Relaxed point defects in CoSi (P213)

Each is one defect in a periodic cell, named by the atoms that it adds and removes. Nearby atoms may have rearranged, and its site needn't be the most stable one. Unless it was free, the lattice is the bulk crystal's, which may come from another functional.

One Co vacancy (Co35Si36), relaxed in r2SCAN:
71
Lattice="0 -4.383 -8.766 -8.766 0 4.383 -4.383 8.766 0" pbc="T T T"
Co -3.754 0.629 -8.124
Si -1.466 -3.733 -7.299
Co -5.005 2.851 -7.227
Si -3.684 -2.883 -5.902
Co -7.218 -0.639 -5.936
Co -2.815 -0.642 -5.943
Si -8.086 1.506 -5.89
Si -3.697 1.51 -5.895
Co -7.218 3.743 -5.944
Si -5.067 -0.688 -5.072
Si -9.466 3.705 -5.059
Si -5.063 3.709 -5.084
Co -5.983 -2.833 -4.991
Co -1.55 -2.834 -5.023
Co -10.326 1.548 -5.021
Co -5.935 1.562 -5.032
Co -3.744 0.635 -3.751
Co -8.119 5.032 -3.752
Si -7.266 -1.492 -3.701
Si -2.867 -1.505 -3.693
Co -8.134 0.646 -3.741
Si -11.682 2.916 -3.733
Si -7.261 2.884 -3.703
Si -2.878 2.871 -3.693
Co -3.737 5.012 -3.737
Si -10.284 0.697 -2.883
Si -5.891 0.686 -2.883
Si -1.505 0.679 -2.883
Si -10.255 5.069 -2.884
Si -5.885 5.073 -2.873
Co -9.372 -1.601 -2.833
Co -5.021 -1.55 -2.838
Co -0.627 -1.549 -2.817
Co -9.406 2.832 -2.837
Co -5.023 2.83 -2.835
Co -7.22 -0.638 -1.555
Co -7.214 3.745 -1.554
Co -11.598 3.779 -1.602
Co -2.818 -0.631 -1.548
Si -8.083 1.51 -1.508
Si -3.701 1.503 -1.508
Co -2.823 3.731 -1.545
Si -12.464 5.883 -1.493
Si -8.074 5.894 -1.507
Si -3.703 5.88 -1.501
Si -9.452 -0.687 -0.688
Si -5.072 -0.687 -0.691
Si -9.45 3.696 -0.686
Si -5.074 3.694 -0.685
Co -1.532 1.537 -0.621
Co -10.327 1.566 -0.644
Co -5.938 1.552 -0.64
Co -10.316 5.929 -0.639
Co -5.931 5.948 -0.63
Si -5.01 8.139 -0.627
Co -8.131 0.634 0.631
Co -3.752 0.637 0.632
Co -8.13 5.022 0.639
Si -7.266 2.867 0.693
Si -2.873 2.87 0.689
Si -11.645 7.257 0.682
Si -7.269 7.26 0.681
Si -5.896 0.688 1.51
Si -10.271 5.063 1.51
Si -5.894 5.067 1.505
Co -9.406 2.821 1.555
Co -5.025 2.822 1.566
Co -9.418 7.216 1.56
Si -8.115 1.466 2.918
Co -11.611 8.143 2.852
Si -9.441 3.682 3.706

One Si vacancy (Co36Si35, net moment 4.8 μB), relaxed in r2SCAN:
71
Lattice="0 -4.383 -8.766 -8.766 0 4.383 -4.383 8.766 0" pbc="T T T"
Co -3.747 0.644 -8.128
Si -1.5 -3.71 -7.261
Co -5.026 2.825 -7.21
Si -3.701 -2.873 -5.893
Co -7.208 -0.635 -5.943
Co -2.833 -0.64 -5.947
Si -8.071 1.497 -5.871
Si -3.707 1.502 -5.885
Co -7.218 3.753 -5.945
Si -5.073 -0.69 -5.083
Si -9.456 3.696 -5.056
Si -5.073 3.688 -5.062
Co -5.935 -2.834 -5.02
Co -1.555 -2.838 -5.029
Co -10.325 1.549 -5.011
Co -5.938 1.549 -4.991
Co -8.135 5.034 -3.757
Co -3.735 5.007 -3.754
Co -8.131 -3.747 -3.75
Si -7.253 -1.51 -3.7
Si -2.866 -1.508 -3.694
Co -8.136 0.623 -3.729
Co -3.758 0.604 -3.74
Si -11.647 2.876 -3.693
Si -7.261 2.874 -3.677
Si -2.879 2.864 -3.681
Si -10.275 0.687 -2.87
Si -1.488 0.685 -2.888
Si -10.274 5.073 -2.876
Si -5.889 5.084 -2.877
Co -9.39 -1.559 -2.842
Co -5.02 -1.565 -2.84
Co -0.604 -1.557 -2.846
Si -5.857 0.662 -2.803
Co -9.41 2.833 -2.827
Co -5.021 2.834 -2.822
Co -7.229 -0.643 -1.568
Co -2.776 -0.602 -1.574
Co -2.835 3.734 -1.555
Co -7.225 3.782 -1.557
Si -3.755 1.448 -1.477
Si -8.076 1.516 -1.509
Co -11.599 3.749 -1.549
Si -12.46 5.887 -1.505
Si -3.686 5.889 -1.516
Si -8.107 5.964 -1.468
Si -9.463 -0.691 -0.69
Si -9.456 3.689 -0.684
Si -5.071 3.719 -0.693
Si -5.05 8.071 -0.69
Co -1.569 1.546 -0.62
Co -10.333 1.554 -0.634
Co -5.955 1.61 -0.611
Co -10.332 5.923 -0.641
Co -5.934 5.946 -0.639
Co -8.117 0.631 0.603
Co -3.739 0.639 0.641
Co -8.158 5.031 0.633
Si -7.315 7.289 0.63
Si -7.269 2.893 0.686
Si -2.887 2.883 0.675
Si -11.567 7.295 0.657
Si -5.857 0.628 1.442
Co -5.018 2.816 1.541
Si -10.276 5.072 1.513
Si -5.9 5.085 1.503
Co -9.398 2.815 1.565
Co -9.367 7.195 1.604
Co -11.586 8.133 2.827
Si -8.062 1.499 2.866
Si -9.453 3.697 3.69
